Relaxed structures: P63/m Si3N4(11-20) on Fm-3m BaO(100)

2 cells of Si3N4(11-20) on 5 of BaO(100), with [0001] along [001]; the film is strained by +4.8% and −5.0% in the plane and −0.5% along its normal. The learned potential PET-MAD placed the film on the substrate, for up to three pairs of terminations. DFT then relaxed up to 6 Å on each side of the interface, with the rest of the substrate held and the rest of the film rigid, and the same atoms of each slab alone.

The interface (35 Ba, 80 N, 35 O and 60 Si atoms), relaxed in r2SCAN+rVV10:
210
Lattice="3.9007 3.9007 0 -11.702 7.8013 0 0 0 51.2" pbc="T T F"
Ba -3.901 3.9 6.828
Ba -0.001 3.899 6.828
Ba 3.9 3.899 6.828
Ba -7.802 7.8 6.828
Ba -3.901 7.8 6.828
O -1.955 1.942 6.966
O -5.856 5.843 6.966
O -1.955 5.843 6.966
O -9.757 9.743 6.966
O -5.856 9.743 6.966
O -3.908 3.905 9.499
O -0.007 3.905 9.499
O 3.893 3.905 9.499
O -7.809 7.806 9.499
O -3.908 7.806 9.499
Ba -1.947 1.954 9.557
Ba 1.953 1.954 9.557
Ba -5.848 5.855 9.557
Ba -1.947 5.855 9.557
Ba -5.848 9.755 9.557
Ba 0 0 12.338
O -1.95 1.95 12.338
O 1.95 1.95 12.338
Ba -3.901 3.901 12.338
Ba 0 3.901 12.338
O -5.851 5.851 12.338
O -1.95 5.851 12.338
Ba -7.801 7.801 12.338
Ba -3.901 7.801 12.338
O -5.851 9.752 12.338
O 0 0 15.096
Ba -1.95 1.95 15.096
Ba 1.95 1.95 15.096
O -3.901 3.901 15.096
O 0 3.901 15.096
Ba -5.851 5.851 15.096
Ba -1.95 5.851 15.096
O -7.801 7.801 15.096
O -3.901 7.801 15.096
Ba -5.851 9.752 15.096
Ba 0 0 17.854
O -1.95 1.95 17.854
O 1.95 1.95 17.854
Ba -3.901 3.901 17.854
Ba 0 3.901 17.854
O -5.851 5.851 17.854
O -1.95 5.851 17.854
Ba -7.801 7.801 17.854
Ba -3.901 7.801 17.854
O -5.851 9.752 17.854
O -7.704 7.731 20.416
Ba -1.905 1.807 20.512
O -0.115 3.956 20.54
Ba -1.913 5.938 20.537
O -3.897 3.926 20.598
O 3.869 3.915 20.55
Ba -6.013 5.955 20.686
Ba -9.544 9.514 20.688
O -3.973 7.667 20.926
Ba -5.922 9.825 20.857
Ba 0.167 3.398 23.036
Ba -3.8 4.321 23.065
O -9.649 9.72 23.214
O -2.198 1.889 23.332
O -1.54 5.94 23.502
O -5.856 9.971 23.476
Ba -4.421 8.062 23.758
O -6.105 5.815 23.922
Ba -7.774 11.342 24.06
Si -2.308 1.833 24.958
Si -1.38 6.233 25.096
Ba -8.316 7.915 25.116
N -3.624 2.846 25.438
Si -5.858 5.459 25.532
N -0.751 2.176 25.585
N 1.155 4.189 25.552
N -2.24 7.601 25.63
N -4.12 5.667 25.703
N -1.712 4.742 25.993
Si -0.383 3.738 26.152
Si -3.434 4.272 26.387
N -6.744 6.326 26.605
Si -3.51 7.04 26.69
N -10.521 8.249 26.749
N -8.594 10.248 26.733
N -4.685 8.186 26.75
Si -0.039 1.471 27.115
Si 1.959 3.566 27.066
N 0.316 3.161 27.709
N -1.513 1.103 27.895
N -4.259 4.161 27.939
N -2.652 6.326 28.076
Si -9.846 7.603 28.174
Si -7.903 9.58 28.153
Si -6.917 6.61 28.258
N -8.163 7.889 28.251
Si -5.008 8.599 28.347
N -6.231 9.839 28.361
Si -1.25 6.913 28.876
Si -3.2 4.982 29
N -1.995 3.686 29.135
N -0.066 5.615 29.073
Si -2.274 1.977 29.182
Si -0.33 3.945 29.221
N -7.494 5.259 29.165
N -5.55 7.176 29.162
N -10.699 8.474 29.452
N -8.746 10.404 29.462
Si 1.662 1.96 30.334
Si 3.593 3.924 30.326
N -1.528 1.263 30.547
N 0.442 3.2 30.529
N -3.752 5.458 30.532
N -1.764 7.419 30.471
Si -6.949 4.731 30.736
Si -4.999 6.681 30.736
N -6.36 6.092 31.576
N -4.41 8.043 31.576
N -3.267 3.005 31.944
Si -3.017 4.704 31.905
N -1.316 4.956 31.944
Si -1.066 6.654 31.905
N -9.483 9.208 31.851
N -7.533 11.158 31.851
Si -2.025 1.762 32.109
Si -0.075 3.712 32.109
Si -10.092 7.868 32.708
Si -8.142 9.818 32.708
N -8.848 6.628 32.875
Si -7.149 6.879 32.912
N -6.898 8.578 32.875
Si -5.199 8.829 32.912
N -0.681 2.368 32.963
N 1.269 4.319 32.963
N -3.811 5.492 33.238
N -1.86 7.442 33.238
Si -5.169 4.899 34.082
Si -3.219 6.85 34.082
N -6.402 6.132 34.298
N -4.452 8.083 34.298
N -10.593 8.373 34.297
N -8.642 10.323 34.297
Si -0.123 1.805 34.514
Si 1.828 3.756 34.514
N -1.484 1.216 35.355
N 0.466 3.167 35.355
N -4.607 4.332 35.629
N -2.657 6.282 35.629
Si -9.843 7.63 35.684
N -8.142 7.881 35.722
Si -7.892 9.58 35.684
N -6.192 9.832 35.722
Si -6.901 6.638 35.887
Si -4.951 8.588 35.887
Si -3.266 4.942 36.486
Si -1.316 6.893 36.486
Si -2.273 2.003 36.691
N -2.022 3.702 36.653
Si -0.323 3.954 36.691
N -7.507 5.294 36.741
N -0.072 5.653 36.653
N -5.557 7.244 36.741
N -10.637 8.417 37.016
N -8.687 10.367 37.016
Si 1.657 1.974 37.86
Si 3.607 3.924 37.86
N -1.527 1.257 38.077
N 0.424 3.207 38.077
N -3.766 5.447 38.075
N -1.816 7.397 38.075
Si -6.956 4.739 38.292
Si -5.006 6.689 38.292
N -6.349 6.081 39.124
N -4.398 8.032 39.124
Si -3.006 4.687 39.432
Si -1.056 6.637 39.432
N -9.463 9.193 39.371
N -7.513 11.143 39.371
N -3.268 2.998 39.467
N -1.317 4.949 39.467
Si -2.03 1.76 39.669
Si -0.08 3.71 39.669
Si -10.082 7.862 40.265
Si -8.132 9.812 40.265
N -8.844 6.624 40.401
N -6.894 8.574 40.401
N -0.732 2.412 40.54
N 1.218 4.362 40.54
Si -7.156 6.887 40.505
Si -5.206 8.837 40.505
N -3.746 5.425 40.838
N -1.795 7.375 40.838
Si -5.256 4.984 41.532
Si -3.305 6.935 41.532
N -6.402 6.132 41.847
N -4.452 8.083 41.847
N -10.603 8.386 41.795
N -8.653 10.337 41.795
Si -0.073 1.751 42.039
Si 1.878 3.701 42.039
N -1.444 1.172 42.917
N 0.506 3.122 42.917
N -4.601 4.333 43.171
N -2.651 6.283 43.171
Si -3.04 4.722 43.505
Si -1.09 6.672 43.505
N -1.974 3.653 44.163
N -0.024 5.604 44.163
Si -2.136 1.865 44.3
Si -0.186 3.815 44.3

The strained slab of P63/m Si3N4(11-20) alone (80 N and 60 Si atoms), relaxed in r2SCAN+rVV10:
140
Lattice="3.9007 3.9007 0 -11.702 7.8013 0 0 0 33.6" pbc="T T F"
N -1.43 4.968 6.904
Si -3.187 4.503 7.04
Si -0.964 6.726 7.039
Si -0.288 3.826 7.444
N -0.645 2.278 7.849
N -3.317 2.955 7.843
N 1.26 4.183 7.849
N -3.999 5.606 8.01
N -2.067 7.537 8.01
Si -2.21 1.847 8.292
Si -5.352 4.99 8.92
Si -3.394 6.933 8.915
N -6.516 6.153 9.176
N -4.56 8.098 9.18
N -10.588 8.241 9.158
N -8.605 10.225 9.158
Si 0.033 1.652 9.44
Si 1.885 3.505 9.44
N -1.66 1.297 9.972
N 0.417 3.121 10.227
N -4.65 4.288 10.398
N -2.683 6.222 10.386
Si -9.873 7.553 10.56
Si -7.918 9.508 10.56
Si -6.968 6.604 10.745
N -8.204 7.839 10.703
Si -5.016 8.552 10.746
N -6.25 9.786 10.71
Si -3.347 4.936 11.281
Si -1.397 6.886 11.281
N -2.084 3.68 11.445
N -0.142 5.623 11.445
Si -2.373 2.01 11.549
Si -0.391 3.929 11.555
N -7.562 5.249 11.604
N -5.613 7.199 11.604
N -10.741 8.421 11.851
N -8.787 10.374 11.852
Si 1.591 1.944 12.71
Si 3.551 3.884 12.711
N -1.594 1.231 12.872
N 0.355 3.183 12.918
N -3.812 5.403 12.893
N -1.863 7.353 12.893
Si -7.005 4.691 13.123
Si -5.054 6.641 13.123
N -6.416 6.053 13.964
N -4.465 8.003 13.964
N -9.539 9.168 14.239
N -7.589 11.119 14.239
N -3.322 2.966 14.331
Si -3.072 4.665 14.293
N -1.372 4.916 14.331
Si -1.122 6.615 14.293
Si -2.081 1.722 14.497
Si -0.131 3.673 14.497
Si -10.148 7.828 15.096
Si -8.198 9.779 15.096
N -8.904 6.588 15.262
Si -7.205 6.84 15.3
N -6.954 8.539 15.262
Si -5.255 8.79 15.3
N -0.737 2.329 15.351
N 1.213 4.279 15.351
N -3.867 5.452 15.625
N -1.916 7.402 15.625
Si -5.225 4.86 16.469
Si -3.275 6.81 16.469
N -6.458 6.093 16.686
N -4.508 8.043 16.686
N -10.649 8.333 16.684
N -8.698 10.283 16.684
Si -0.179 1.766 16.902
Si 1.772 3.716 16.902
N -1.54 1.177 17.742
N 0.41 3.127 17.742
N -4.663 4.293 18.017
N -2.713 6.243 18.017
Si -9.899 7.59 18.071
N -8.198 7.842 18.11
Si -7.948 9.54 18.071
N -6.248 9.792 18.11
Si -6.957 6.598 18.275
Si -5.007 8.549 18.275
Si -3.322 4.903 18.874
Si -1.372 6.853 18.874
N -2.078 3.663 19.041
N -0.128 5.613 19.041
Si -2.329 1.964 19.078
Si -0.379 3.914 19.078
N -7.563 5.254 19.129
N -5.613 7.205 19.129
N -10.693 8.377 19.404
N -8.743 10.328 19.404
Si 1.601 1.934 20.248
Si 3.551 3.885 20.248
N -1.583 1.217 20.464
N 0.368 3.167 20.464
N -3.822 5.408 20.463
N -1.872 7.358 20.463
Si -7.012 4.699 20.68
Si -5.062 6.65 20.68
N -6.404 6.042 21.511
N -4.454 7.992 21.511
Si -3.062 4.647 21.819
Si -1.112 6.598 21.819
N -9.519 9.154 21.759
N -7.569 11.104 21.759
N -3.324 2.959 21.855
N -1.373 4.909 21.855
Si -2.086 1.72 22.056
Si -0.136 3.67 22.056
Si -10.138 7.823 22.653
Si -8.187 9.773 22.653
N -8.9 6.584 22.789
N -6.95 8.535 22.789
N -0.788 2.372 22.928
N 1.162 4.322 22.928
Si -7.212 6.847 22.892
Si -5.262 8.798 22.892
N -3.801 5.385 23.226
N -1.851 7.335 23.226
Si -5.312 4.945 23.92
Si -3.361 6.895 23.92
N -6.458 6.093 24.235
N -4.508 8.043 24.235
N -10.659 8.347 24.183
N -8.709 10.297 24.183
Si -0.129 1.711 24.427
Si 1.822 3.662 24.427
N -1.5 1.132 25.305
N 0.45 3.083 25.305
N -4.657 4.293 25.559
N -2.707 6.244 25.559
Si -3.096 4.682 25.893
Si -1.145 6.633 25.893
N -2.03 3.614 26.55
N -0.08 5.564 26.55
Si -2.192 1.825 26.687
Si -0.242 3.776 26.687

The interface (35 Ba, 80 N, 35 O and 60 Si atoms), relaxed in r2SCAN+rVV10:
210
Lattice="3.9007 3.9007 0 -11.702 7.8013 0 0 0 51.84" pbc="T T F"
Ba -3.901 3.9 6.578
Ba -0.001 3.899 6.578
Ba 3.9 3.899 6.578
Ba -7.802 7.8 6.578
Ba -3.901 7.8 6.578
O -1.955 1.942 6.716
O -5.856 5.843 6.716
O -1.955 5.843 6.716
O -9.757 9.743 6.716
O -5.856 9.743 6.716
O -3.908 3.905 9.25
O -0.007 3.905 9.25
O 3.893 3.905 9.25
O -7.809 7.806 9.25
O -3.908 7.806 9.25
Ba -1.947 1.954 9.308
Ba 1.953 1.954 9.308
Ba -5.848 5.855 9.308
Ba -1.947 5.855 9.308
Ba -5.848 9.755 9.308
Ba 0 0 12.088
O -1.95 1.95 12.088
O 1.95 1.95 12.088
Ba -3.901 3.901 12.088
Ba 0 3.901 12.088
O -5.851 5.851 12.088
O -1.95 5.851 12.088
Ba -7.801 7.801 12.088
Ba -3.901 7.801 12.088
O -5.851 9.752 12.088
O 0 0 14.846
Ba -1.95 1.95 14.846
Ba 1.95 1.95 14.846
O -3.901 3.901 14.846
O 0 3.901 14.846
Ba -5.851 5.851 14.846
Ba -1.95 5.851 14.846
O -7.801 7.801 14.846
O -3.901 7.801 14.846
Ba -5.851 9.752 14.846
Ba 0 0 17.604
O -1.95 1.95 17.604
O 1.95 1.95 17.604
Ba -3.901 3.901 17.604
Ba 0 3.901 17.604
O -5.851 5.851 17.604
O -1.95 5.851 17.604
Ba -7.801 7.801 17.604
Ba -3.901 7.801 17.604
O -5.851 9.752 17.604
O -4.005 3.973 20.223
Ba 1.865 1.996 20.276
Ba -5.828 5.821 20.266
O 3.828 3.899 20.398
O -7.742 7.736 20.393
Ba -5.886 9.749 20.402
Ba -2.037 2.047 20.451
O -0.009 3.941 20.532
Ba -1.969 5.854 20.514
O -3.896 7.769 20.64
O 1.756 1.901 22.76
O -5.593 9.583 22.904
Ba -8.074 7.948 23.043
O -1.988 2.021 23.143
O -2.131 5.758 23.075
Ba 0.037 3.897 23.157
Ba 3.768 3.942 23.165
Ba -3.852 7.796 23.313
Ba -3.558 3.879 24.055
O -5.714 6.401 24.842
N -10.439 7.502 25.519
N -8.441 9.405 25.455
Si -7.093 9.999 26.136
Si -9.093 8.109 26.195
Si -6.1 6.962 26.277
N -5.863 8.7 26.432
N -7.833 6.827 26.535
N -4.739 3.663 26.586
N -2.826 5.605 26.556
Si -4.338 9.157 26.838
Si -2.091 6.835 27.326
Si -4.092 4.953 27.366
N -5.36 6.235 27.692
N -3.384 8.167 27.765
N -9.416 8.413 27.946
N -7.451 10.328 27.925
Si 3.214 3.52 28.74
Si 1.25 1.582 28.775
N -0.412 1.286 28.893
N 1.545 3.244 28.894
N -3.582 4.448 29.076
N -1.62 6.382 29.061
Si -8.619 7.573 29.174
Si -6.686 9.514 29.19
Si -5.716 6.598 29.288
N -6.986 7.877 29.428
Si -3.745 8.529 29.371
N -5.029 9.819 29.366
Si -4.22 3.135 29.901
Si -2.268 5.082 29.904
N -0.99 3.811 30.126
N 0.959 5.767 30.128
Si -1.28 2.151 30.178
Si 0.672 4.105 30.177
N -6.355 5.306 30.21
N -4.424 7.236 30.209
N -9.684 8.601 30.416
N -7.728 10.55 30.413
Si -10.981 7.949 31.389
Si -9.029 9.899 31.388
N -0.488 1.359 31.553
N 1.464 3.31 31.553
N -4.653 3.568 31.563
N -2.699 5.522 31.564
Si -5.881 4.804 31.765
Si -3.931 6.754 31.765
N -5.292 6.165 32.605
N -3.342 8.116 32.605
Si -3.899 2.827 32.934
Si -1.949 4.777 32.934
N -10.365 7.33 32.88
N -8.415 9.281 32.88
N -2.199 3.078 32.973
N -0.248 5.029 32.973
Si -0.958 1.835 33.138
Si 0.993 3.785 33.138
Si -9.024 7.941 33.737
Si -7.074 9.891 33.737
N -7.78 6.701 33.904
Si -6.081 6.952 33.941
N -5.83 8.651 33.904
Si -4.131 8.902 33.941
N 0.387 2.441 33.992
N 2.337 4.391 33.992
N -4.693 3.614 34.267
N -2.743 5.564 34.267
Si -4.101 4.972 35.111
Si -2.151 6.923 35.111
N -5.335 6.205 35.328
N -3.384 8.156 35.328
N -9.525 8.446 35.326
N -7.574 10.396 35.326
Si 0.945 1.878 35.543
Si 2.896 3.829 35.543
N -0.416 1.289 36.384
N 1.534 3.24 36.384
N -3.539 4.405 36.658
N -1.589 6.355 36.658
Si -8.775 7.703 36.713
Si -6.824 9.653 36.713
N -7.074 7.954 36.751
N -5.124 9.905 36.751
Si -5.833 6.711 36.916
Si -3.883 8.661 36.916
Si -4.149 3.065 37.515
Si -2.198 5.015 37.515
Si -1.205 2.076 37.72
N -0.954 3.775 37.682
Si 0.745 4.026 37.72
N 0.996 5.726 37.682
N -6.439 5.367 37.77
N -4.489 7.317 37.77
N -9.569 8.49 38.045
N -7.619 10.44 38.045
Si -10.928 7.898 38.889
Si -8.977 9.848 38.889
N -0.459 1.33 39.106
N 1.492 3.28 39.106
N -4.649 3.57 39.104
N -2.699 5.52 39.104
Si -5.848 4.772 39.272
Si -3.898 6.722 39.272
N -5.191 6.064 40.255
N -3.241 8.015 40.255
N -10.414 7.384 40.425
N -8.463 9.334 40.425
Si -3.856 2.776 40.478
N -2.189 3.06 40.547
Si -1.906 4.726 40.478
N -0.239 5.01 40.547
Si -0.916 1.786 40.744
Si 1.034 3.736 40.744
N -7.842 6.763 41.271
Si -9.104 8.025 41.261
N -5.891 8.713 41.271
Si -7.154 9.976 41.261
Si -6.187 7.059 41.455
Si -4.236 9.009 41.455
N 0.397 2.423 41.583
N 2.348 4.373 41.583
N -4.711 3.63 41.791
N -2.761 5.58 41.791
Si -4.416 5.285 41.966
Si -2.465 7.235 41.966
N -5.442 6.306 42.772
N -3.492 8.256 42.772
N -9.487 8.403 42.853
N -7.537 10.353 42.853
Si 0.888 1.933 43.278
Si 2.838 3.883 43.278
Si -8.622 7.539 43.949
Si -6.672 9.489 43.949
N -0.259 1.129 44.073
N 1.691 3.079 44.073
N -7.062 7.929 44.35
N -5.111 9.879 44.35
Si -5.692 6.557 44.623
Si -3.741 8.507 44.623
N -6.324 5.238 45.26
N -4.373 7.189 45.26

The strained slab of P63/m Si3N4(11-20) alone (80 N and 60 Si atoms), relaxed in r2SCAN+rVV10:
140
Lattice="3.9007 3.9007 0 -11.702 7.8013 0 0 0 33.6" pbc="T T F"
N -10.516 7.449 6.838
N -8.566 9.399 6.838
Si -9.199 8.081 7.473
Si -7.248 10.032 7.473
N -7.846 6.729 7.76
N -5.896 8.679 7.759
N -4.868 3.752 8.034
N -2.915 5.699 8.035
Si -6.288 7.121 8.176
Si -4.337 9.071 8.176
Si -4.08 4.914 8.81
Si -2.13 6.864 8.81
N -5.415 6.251 9.256
N -3.467 8.199 9.257
N -9.473 8.355 9.334
N -7.523 10.305 9.333
Si 1.208 1.573 10.139
Si 3.159 3.523 10.139
N -0.446 1.277 10.333
N 1.504 3.228 10.333
N -3.601 4.433 10.539
N -1.65 6.385 10.539
Si -8.714 7.595 10.636
Si -6.764 9.546 10.636
Si -5.785 6.618 10.846
N -7.057 7.888 10.825
Si -3.835 8.568 10.846
N -5.107 9.839 10.825
Si -4.238 3.121 11.366
Si -2.288 5.072 11.364
Si -1.304 2.136 11.632
N -1.015 3.798 11.59
Si 0.647 4.087 11.632
N 0.936 5.748 11.589
N -6.436 5.318 11.705
N -4.486 7.268 11.705
N -9.713 8.593 11.863
N -7.763 10.543 11.864
Si -11.009 7.938 12.843
Si -9.058 9.888 12.843
N -0.513 1.347 13.014
N 1.437 3.297 13.014
N -4.678 3.563 13.027
N -2.728 5.514 13.026
Si -5.91 4.792 13.231
Si -3.959 6.742 13.231
N -5.321 6.154 14.072
N -3.37 8.104 14.072
N -10.394 7.319 14.346
N -8.444 9.269 14.346
Si -3.928 2.815 14.4
N -2.227 3.067 14.439
Si -1.977 4.766 14.4
N -0.277 5.017 14.439
Si -0.986 1.823 14.604
Si 0.964 3.774 14.604
Si -9.053 7.929 15.203
Si -7.103 9.88 15.203
N -7.809 6.689 15.37
Si -6.11 6.94 15.408
N -5.859 8.64 15.37
Si -4.16 8.891 15.408
N 0.358 2.43 15.458
N 2.308 4.38 15.458
N -4.722 3.603 15.733
N -2.772 5.553 15.733
Si -4.13 4.961 16.577
Si -2.18 6.911 16.577
N -5.363 6.194 16.794
N -3.413 8.144 16.794
N -9.553 8.434 16.792
N -7.603 10.384 16.792
Si 0.917 1.867 17.009
Si 2.867 3.817 17.009
N -0.445 1.278 17.85
N 1.506 3.228 17.85
N -3.568 4.394 18.125
N -1.618 6.344 18.125
Si -8.803 7.691 18.179
N -7.103 7.943 18.217
Si -6.853 9.641 18.179
N -5.153 9.893 18.217
Si -5.862 6.699 18.382
Si -3.912 8.65 18.382
Si -4.177 3.054 18.982
Si -2.227 5.004 18.982
N -0.983 3.764 19.148
N 0.967 5.714 19.148
Si -1.234 2.065 19.186
Si 0.716 4.015 19.186
N -6.468 5.355 19.236
N -4.518 7.306 19.236
N -9.598 8.479 19.511
N -7.647 10.429 19.511
Si -10.956 7.886 20.355
Si -9.006 9.836 20.355
N -0.488 1.318 20.572
N 1.463 3.268 20.572
N -4.678 3.558 20.57
N -2.727 5.508 20.57
Si -5.877 4.76 20.738
Si -3.926 6.71 20.738
N -5.22 6.053 21.721
N -3.269 8.003 21.721
Si -3.885 2.765 21.944
Si -1.935 4.715 21.944
N -10.442 7.373 21.891
N -8.492 9.323 21.891
N -2.218 3.049 22.013
N -0.268 4.999 22.013
Si -0.945 1.774 22.21
Si 1.005 3.725 22.21
N -7.87 6.752 22.737
Si -9.133 8.014 22.727
N -5.92 8.702 22.737
Si -7.182 9.964 22.727
Si -6.215 7.047 22.921
Si -4.265 8.998 22.921
N 0.368 2.411 23.049
N 2.319 4.362 23.049
N -4.74 3.619 23.257
N -2.79 5.569 23.257
Si -4.444 5.273 23.432
Si -2.494 7.224 23.432
N -5.471 6.294 24.238
N -3.521 8.245 24.238
N -9.516 8.391 24.319
N -7.566 10.342 24.319
Si 0.859 1.921 24.744
Si 2.809 3.871 24.744
Si -8.651 7.527 25.415
Si -6.701 9.478 25.415
N -0.288 1.117 25.539
N 1.663 3.068 25.539
N -7.09 7.917 25.816
N -5.14 9.867 25.816
Si -5.72 6.545 26.09
Si -3.77 8.496 26.09
N -6.352 5.227 26.726
N -4.402 7.177 26.726
